Relaxed structures from a DFT study of the aqueous equilibrium [MoO3(C2H3O2)(H2O)]⁻ + C2H4O2 ⇌ [MoO3(C2H3O2)(C2H4O2)]⁻ + H2O; ligand, in any protonation state: acetate

They can include metastable forms and fragments. Learned potentials proposed many of the starting structures.

A dissolved species (4 C, 7 H, 1 Mo and 7 O atoms, charge -1, singlet), relaxed in B3LYP-D4 in a continuum of water:
19
pbc="F F F"
Mo 1.66 -1.107 -0.863
O -0.511 -0.908 0.232
C -0.764 -1.04 1.437
C -2.134 -0.839 2.001
O 0.162 -1.35 2.314
H -2.399 -1.684 2.655
H -2.87 -0.727 1.196
H -2.125 0.071 2.623
O 0.404 0.228 -2.101
C 0.604 1.267 -1.384
C -0.043 2.571 -1.712
O 1.349 1.115 -0.37
H -1.044 2.573 -1.248
H 0.535 3.407 -1.297
H -0.169 2.679 -2.797
O 0.985 -2.557 -1.517
O 3.097 -0.815 -1.769
O 2.208 -1.447 0.778
H 1.054 -1.438 1.823

A dissolved species (4 C, 7 H, 1 Mo and 7 O atoms, charge -1, singlet), relaxed in B3LYP-D4 in a continuum of water:
19
pbc="F F F"
Mo -1.318 -1.406 0.618
O 0.575 -1.916 -0.2
C 1.339 -1.291 0.635
C 2.819 -1.328 0.45
O 0.767 -0.658 1.557
H 3.146 -2.353 0.226
H 3.071 -0.699 -0.42
H 3.332 -0.941 1.339
O -0.738 0.367 -0.579
C -1.157 1.58 -0.576
C -0.53 2.506 -1.586
O -2.031 2.003 0.222
H 0.531 2.648 -1.322
H -0.559 2.045 -2.585
H -1.034 3.48 -1.604
O -2.312 -0.15 1.582
O -2.275 -1.99 -0.668
O -1.287 -2.668 1.77
H -2.338 0.769 1.141

A dissolved species (4 C, 9 H, 1 Mo and 8 O atoms, charge -1, singlet), relaxed in B3LYP-D4 in a continuum of water:
22
pbc="F F F"
Mo 1.976 -0.141 0.315
O 0.641 0.983 1.398
C -0.592 0.962 1.805
C -1.131 2.293 2.254
O -1.287 -0.066 1.823
H -1.196 2.958 1.377
H -0.434 2.758 2.967
H -2.124 2.184 2.707
O 0.227 -0.033 -1.035
C -0.15 -0.75 -2.03
C -1.484 -0.394 -2.639
O 0.528 -1.702 -2.487
H -1.482 0.668 -2.931
H -1.709 -1.021 -3.51
H -2.27 -0.521 -1.878
O 2.703 1.215 -0.433
O 2.975 -0.483 1.663
O 2.491 -1.568 -0.801
O 0.524 -1.83 1.143
H 1.839 -1.734 -1.555
H 0.26 -2.441 0.438
H -0.303 -1.338 1.409

A dissolved species (4 C, 9 H, 1 Mo and 8 O atoms, charge -1, singlet), relaxed in B3LYP-D4 in a continuum of water:
22
pbc="F F F"
Mo -2.013 -0.56 -0.838
O -0.526 -1.394 0.508
C 0.087 -1.091 1.594
C 1.309 -1.914 1.918
O -0.271 -0.16 2.353
H 2.113 -1.626 1.22
H 1.646 -1.74 2.947
H 1.102 -2.983 1.758
O -0.263 1.095 -0.715
C 0.8 1.108 -1.351
C 1.864 2.133 -1.121
O 1.073 0.215 -2.273
H 2.084 2.65 -2.068
H 1.545 2.854 -0.359
H 2.787 1.626 -0.8
O -2.949 0.719 -1.54
O -2.379 0.556 1.093
O -1.066 -1.2 -2.185
O -3.162 -1.79 -0.46
H 0.281 -0.424 -2.354
H -1.587 0.413 1.71
H -2.474 1.512 0.961

A dissolved species (4 C, 7 H, 1 Mo and 7 O atoms, charge -1, singlet), relaxed in B3LYP-D4 in a continuum of water:
19
pbc="F F F"
Mo -1.923 0.074 0.669
O -1.436 0.258 -1.39
C -0.649 1.282 -1.33
C 0.01 1.779 -2.573
O -0.463 1.786 -0.195
H 0.404 2.792 -2.426
H -0.693 1.751 -3.417
H 0.845 1.099 -2.808
O 0.848 -0.918 2.567
C 0.966 -1.177 1.343
C 2.212 -1.844 0.818
O 0.067 -0.887 0.475
H 2.862 -2.176 1.637
H 1.938 -2.697 0.179
H 2.757 -1.123 0.188
O -1.366 0.351 2.431
O -2.7 -1.442 0.578
O -3.178 1.232 0.594
H -0.502 -0.141 2.662

A dissolved species (4 C, 7 H, 1 Mo and 7 O atoms, charge -1, singlet), relaxed in B3LYP-D4 in a continuum of water:
19
pbc="F F F"
Mo -1.348 1.142 -1.426
O -0.473 -0.932 -1.827
C -0.789 -1.352 -0.67
C -0.456 -2.733 -0.21
O -1.371 -0.521 0.099
H 0.493 -2.679 0.349
H -0.322 -3.41 -1.063
H -1.23 -3.109 0.472
O 2.756 1.061 0.75
C 1.435 1.092 0.616
C 0.696 1.113 1.913
O 0.924 1.077 -0.501
H 1.282 1.628 2.685
H 0.546 0.068 2.23
H -0.286 1.579 1.777
O -1.633 2.393 -0.256
O -2.909 0.722 -2.045
O -0.496 1.848 -2.765
H 3.18 1.015 -0.129

A dissolved species with 12 outer waters (4 C, 31 H, 1 Mo and 19 O atoms, charge -1, singlet), relaxed in B3LYP-D4 in a continuum of water:
55
pbc="F F F"
Mo -1.61 0.414 0.552
O 0.364 -0.33 0.701
C 0.829 0.495 1.573
C 2.216 0.337 2.09
O 0.035 1.395 1.962
H 2.195 -0.448 2.863
H 2.886 0.005 1.286
H 2.57 1.273 2.54
O -0.4 1.772 -0.787
C -0.661 2.936 -1.262
C 0.331 3.523 -2.228
O -1.704 3.568 -0.956
H 1.348 3.438 -1.819
H 0.301 2.936 -3.159
H 0.095 4.57 -2.45
O -2.696 1.915 0.719
O -2.088 -0.459 -0.835
O -2.177 -0.5 1.88
H -2.456 2.669 0.077
O -2.374 6.07 -1.926
H -2.095 5.189 -1.584
H -1.901 6.708 -1.372
O -1.478 -5.938 2.407
H -0.774 -6.536 2.699
H -1.02 -5.074 2.239
O 1.548 0.386 -2.095
H 0.91 0.91 -1.551
H 2.432 0.693 -1.846
O 0.718 -2.265 -1.994
H 1.052 -1.341 -1.969
H 0.682 -2.485 -2.952
O 0.439 0.249 -4.563
H 0.778 0.887 -5.208
H 0.958 0.396 -3.733
O -0.312 -3.524 1.919
H 0.437 -3.572 1.279
H 0.056 -3.107 2.733
O -0.066 2.023 4.656
H 0.082 1.934 3.688
H 0.82 1.98 5.048
O 1.713 -3.734 0.038
H 2.532 -3.3 0.319
H 1.399 -3.211 -0.745
O 0.521 -2.498 -4.784
H 0.531 -1.513 -4.843
H 1.336 -2.785 -5.222
O 0.629 -2.324 4.24
H -0.071 -1.649 4.438
H 0.602 -2.942 4.985
O -1.333 -0.469 4.606
H -0.898 0.409 4.711
H -1.699 -0.451 3.699
O -2.168 0.611 -3.532
H -2.101 0.255 -2.627
H -1.268 0.509 -3.908

A dissolved species with 12 outer waters (4 C, 31 H, 1 Mo and 19 O atoms, charge -1, singlet), relaxed in B3LYP-D4 in a continuum of water:
55
pbc="F F F"
Mo 0.413 -0.536 0.457
O 2.151 -1.007 -0.712
C 3.039 -0.655 0.151
C 4.487 -0.816 -0.147
O 2.591 -0.177 1.231
H 4.68 -1.857 -0.446
H 4.742 -0.172 -1.004
H 5.098 -0.545 0.722
O 1.024 1.395 -0.443
C 0.606 2.582 -0.219
C 1.001 3.652 -1.199
O -0.142 2.867 0.757
H 2.013 3.471 -1.587
H 0.299 3.599 -2.048
H 0.927 4.649 -0.746
O -0.376 0.552 1.723
O -0.704 -0.778 -0.833
O 0.437 -2.017 1.305
H -0.389 1.551 1.458
O -4.893 0.854 -1.751
H -5.528 1.275 -1.152
H -4.246 1.573 -1.984
O -3.032 2.722 -2.387
H -2.833 3.164 -1.524
H -2.261 2.14 -2.579
O 2.116 -4.317 1.183
H 2.975 -4.02 1.57
H 1.498 -3.581 1.359
O -0.975 0.962 -3.028
H -0.862 0.346 -2.274
H -1.312 0.407 -3.747
O -0.649 -3.48 -1.926
H -0.772 -2.576 -1.583
H 0.315 -3.642 -1.808
O -4.492 2.625 1.629
H -4.246 1.685 1.826
H -5.333 2.568 1.151
O -3.741 0.055 2.177
H -4.44 -0.433 2.638
H -3.654 -0.39 1.293
O -2.634 3.932 0.051
H -1.751 3.631 0.352
H -3.278 3.458 0.63
O -3.505 -1.03 -0.303
H -2.563 -0.952 -0.547
H -3.977 -0.359 -0.856
O 3.777 -1.159 3.551
H 3.385 -0.681 2.788
H 4.519 -0.606 3.839
O 2.126 -3.756 -1.523
H 2.173 -4.05 -0.58
H 2.259 -2.792 -1.454
O 4.517 -3.479 2.265
H 4.312 -2.638 2.743
H 5.107 -3.215 1.543

A dissolved species with 12 outer waters (4 C, 31 H, 1 Mo and 19 O atoms, charge -1, singlet), relaxed in B3LYP-D4 in a continuum of water:
55
pbc="F F F"
Mo 1.191 0.178 1.698
O -1.196 -0.182 1.531
C -1.964 -0.618 2.406
C -3.408 -0.88 2.128
O -1.552 -0.883 3.617
H -3.953 -1.136 3.043
H -3.472 -1.712 1.41
H -3.849 0.005 1.648
O 0.485 1.227 -0.123
C 0.028 2.243 0.5
C -0.664 3.35 -0.211
O 0.166 2.213 1.764
H -1.716 3.047 -0.344
H -0.635 4.274 0.38
H -0.224 3.499 -1.207
O 1.286 -1.358 0.895
O 2.775 0.847 1.61
O 0.907 -0.125 3.405
H -0.565 -0.659 3.683
O -1.465 -0.363 -3.685
H -1.714 -0.153 -2.76
H -0.838 0.343 -3.967
O -0.176 -2.754 -3.198
H -0.572 -1.886 -3.453
H 0.653 -2.52 -2.724
O 2.011 0.763 -2.377
H 1.992 -0.22 -2.272
H 1.426 1.067 -1.651
O 2.033 -1.924 -1.718
H 3.011 -2.041 -1.655
H 1.745 -1.772 -0.789
O -1.807 2.778 3.655
H -1.193 2.608 2.909
H -2.503 2.11 3.56
O -2.074 -2.927 -1.162
H -2.269 -1.967 -1.101
H -1.398 -2.977 -1.879
O 4.321 0.792 -0.754
H 3.581 0.89 -1.394
H 3.87 0.815 0.117
O -0.584 -3.476 1.123
H 0.075 -2.753 1.108
H -1.139 -3.299 0.327
O 4.766 -1.869 -1.294
H 5.349 -1.925 -2.066
H 4.706 -0.902 -1.085
O 0.462 1.45 -4.514
H 0.236 2.386 -4.403
H 1.084 1.245 -3.769
O 0.2 1.776 5.404
H -0.547 2.165 4.901
H 0.565 1.118 4.779
O -2.338 -0.109 -1.021
H -1.878 -0.024 -0.158
H -3.234 0.226 -0.866

A dissolved species with 12 outer waters (4 C, 31 H, 1 Mo and 19 O atoms, charge -1, singlet), relaxed in B3LYP-D4 in a continuum of water:
55
pbc="F F F"
Mo 0.985 -0.853 0.38
O -1.1 -0.754 1.674
C -1.255 -0.961 2.887
C -2.566 -0.757 3.573
O -0.265 -1.341 3.658
H -2.63 -1.357 4.49
H -3.391 -0.989 2.888
H -2.635 0.31 3.846
O -0.396 0.455 -0.724
C -0.175 1.464 0.024
C -0.867 2.763 -0.197
O 0.652 1.273 0.972
H -1.948 2.608 -0.047
H -0.497 3.53 0.491
H -0.721 3.077 -1.241
O 0.257 -2.265 -0.357
O 2.364 -0.504 -0.581
O 1.645 -1.302 1.945
H 0.579 -1.4 3.094
O 2.436 1.72 -2.294
H 2.506 0.944 -1.702
H 1.678 1.491 -2.887
O -2.402 -2.827 -0.928
H -2.618 -3.749 -0.722
H -1.46 -2.704 -0.667
O 1.469 -4.721 -0.911
H 0.753 -5.272 -1.259
H 1.039 -3.862 -0.71
O 3.132 0.731 3.259
H 2.686 0.046 2.721
H 3.132 1.548 2.709
O 2.411 3.811 -0.574
H 2.386 3.067 -1.232
H 3.02 4.462 -0.954
O 1.094 1.017 5.131
H 0.49 0.305 4.866
H 1.835 0.95 4.482
O -2.273 1.047 -3.393
H -2.378 0.061 -3.401
H -2.805 1.361 -4.139
O -2.286 -1.697 -3.47
H -1.315 -1.819 -3.551
H -2.479 -2.121 -2.604
O 0.461 0.79 -3.957
H 0.541 -0.162 -3.733
H -0.483 0.997 -3.768
O 0.491 -1.941 -3.207
H 0.478 -2.119 -2.243
H 1.04 -2.64 -3.594
O 3.237 3.188 1.97
H 2.931 3.37 1.047
H 2.696 3.769 2.526
O -3.484 -0.432 0.082
H -2.707 -0.309 0.66
H -3.288 -1.3 -0.327

A dissolved species with 12 outer waters (4 C, 33 H, 1 Mo and 20 O atoms, charge -1, singlet), relaxed in B3LYP-D4 in a continuum of water:
58
pbc="F F F"
Mo 0.898 -0.761 -0.191
O -0.253 0.768 0.497
C -1.429 1.298 0.373
C -1.628 2.592 1.111
O -2.334 0.784 -0.308
H -0.944 3.347 0.696
H -1.359 2.454 2.169
H -2.665 2.935 1.023
O 0.184 0.076 -2.163
C -0.067 -0.471 -3.296
C -0.744 0.384 -4.336
O 0.236 -1.664 -3.555
H -0.052 1.182 -4.647
H -1.03 -0.212 -5.211
H -1.628 0.871 -3.899
O 2.306 0.191 -0.335
O 1.063 -1.546 1.312
O 1.317 -2.281 -1.276
O -1.254 -1.619 -0.396
H 0.998 -2.179 -2.226
H -1.443 -2.258 -1.133
H -1.852 -0.836 -0.519
O 0.044 2.841 -2.115
H 0.117 1.859 -2.128
H -0.924 3.002 -2.106
O -1.692 -3.369 -2.418
H -2.575 -3.376 -2.818
H -1.113 -2.904 -3.056
O -2.798 2.944 -2.137
H -2.867 2.154 -1.566
H -3.05 2.632 -3.02
O 1.071 1.516 6.408
H 0.99 1.243 5.458
H 0.382 2.186 6.53
O 1.597 3.065 2.497
H 1.599 3.233 1.522
H 1.033 3.761 2.864
O 4.531 -1.942 1.498
H 4.346 -2.369 0.629
H 5.481 -2.068 1.635
O -1.695 -0.197 3.53
H -1.808 -1.031 3.011
H -2.292 0.441 3.113
O 0.909 0.721 3.799
H 1.076 1.51 3.235
H -0.013 0.431 3.61
O -1.932 -2.539 2.12
H -2.845 -2.859 2.074
H -1.705 -2.28 1.197
O 3.927 -3.076 -0.964
H 2.985 -2.824 -1.116
H 3.926 -4.045 -0.948
O 1.768 3.612 -0.174
H 1.929 4.556 -0.311
H 1.082 3.363 -0.848
O 0.155 -4.755 -0.684
H 0.665 -3.922 -0.772
H -0.623 -4.569 -1.241

A dissolved species with 12 outer waters (4 C, 33 H, 1 Mo and 20 O atoms, charge -1, singlet), relaxed in B3LYP-D4 in a continuum of water:
58
pbc="F F F"
Mo 1.179 0.306 0.417
O -0.171 1.048 1.731
C -1.392 0.873 2.155
C -1.907 1.976 3.036
O -2.076 -0.115 1.858
H -1.951 2.906 2.449
H -1.204 2.143 3.866
H -2.904 1.733 3.425
O -0.643 0.551 -0.901
C -0.999 -0.052 -1.972
C -2.407 0.166 -2.459
O -0.213 -0.789 -2.626
H -2.438 1.13 -2.992
H -2.708 -0.629 -3.152
H -3.103 0.229 -1.611
O 1.69 1.861 -0.11
O 2.341 -0.149 1.582
O 1.771 -0.807 -0.992
O -0.086 -1.536 0.915
H 1.101 -0.87 -1.752
H -0.158 -2.3 0.275
H -0.995 -1.227 1.167
O -1.372 3.655 -3.152
H -0.411 3.456 -3.015
H -1.399 4.597 -3.379
O -1.904 3.024 -0.488
H -1.832 3.33 -1.42
H -1.528 2.118 -0.526
O 1.413 5.679 -1.327
H 0.772 6.305 -1.697
H 0.949 5.258 -0.558
O 0.265 4.234 0.701
H -0.568 3.865 0.31
H 0.883 3.483 0.621
O -0.067 -3.749 -0.554
H 0.914 -3.79 -0.623
H -0.404 -3.687 -1.482
O 0.601 -0.551 4.743
H 0.49 -0.815 5.668
H 0.706 -1.401 4.251
O 2.661 -3.328 -0.485
H 3.295 -3.631 -1.152
H 2.445 -2.392 -0.723
O -1.03 -3.359 -3.095
H -0.765 -2.41 -3.091
H -0.502 -3.767 -3.798
O -1.122 -5.527 1.271
H -1.518 -6.262 0.781
H -0.758 -4.931 0.575
O 1.289 3.203 -2.61
H 1.423 4.112 -2.253
H 1.37 2.637 -1.816
O 3.435 -2.735 2.138
H 3.249 -1.779 2.061
H 3.249 -3.064 1.229
O 0.833 -2.85 3.214
H 1.777 -2.942 2.955
H 0.434 -2.433 2.419
